Relaxed surfaces of SiTeS (Cc)

Miller indices refer to the conventional cell with roughly a = 8.3 Å, b = 8.3 Å, c = 6.7 Å, beta = 135.4°. A slab's termination, or an adsorbate's site, needn't be the most stable one. Unless it was free, the lattice is the bulk crystal's, which may come from another functional.

A (11-1) slab (12 S, 12 Si and 12 Te atoms), relaxed in r2SCAN+rVV10 with the first 14 atoms held:
36
Lattice="6.0511 0 0 0.8717 10.6612 0 0 0 29.8083" pbc="T T F"
Te 0.878 3.86 12.313
Te 4.339 9.191 12.313
S 0.547 0.319 13.772
S 4.009 5.65 13.772
Si 5.334 4.024 14.238
Si 2.744 9.354 14.238
S 4.052 2.376 14.787
S 1.463 7.707 14.787
Si 5.211 0.67 15.388
Si 2.622 6 15.388
Te 0.967 4.258 16.098
Te 4.428 9.589 16.098
Te 0.538 0.755 17.496
Te 3.999 6.086 17.496
Te 3.046 0.969 6.874
S 0.826 3.5 8.548
S 4.479 9.116 8.761
Si 2.115 1.784 8.913
S 4.402 5.574 9.636
S 0.781 0.345 9.938
Si 5.256 7.484 9.97
Si 5.556 3.794 10.194
Si 2.9 9.352 10.219
Te 1.57 7.206 10.541
Te 3.771 2.175 10.842
S 3.593 2.419 19.012
S 1.341 7.914 19.35
Si 4.972 0.826 19.414
Si 2.383 6.007 19.488
S 1.022 4.395 19.647
Si 5.293 7.782 19.696
S 4.562 9.782 19.869
Si 2.183 2.832 20.628
Te 0.508 1.072 21.343
Te 4.148 5.928 21.301
Te 2.998 3.597 22.798
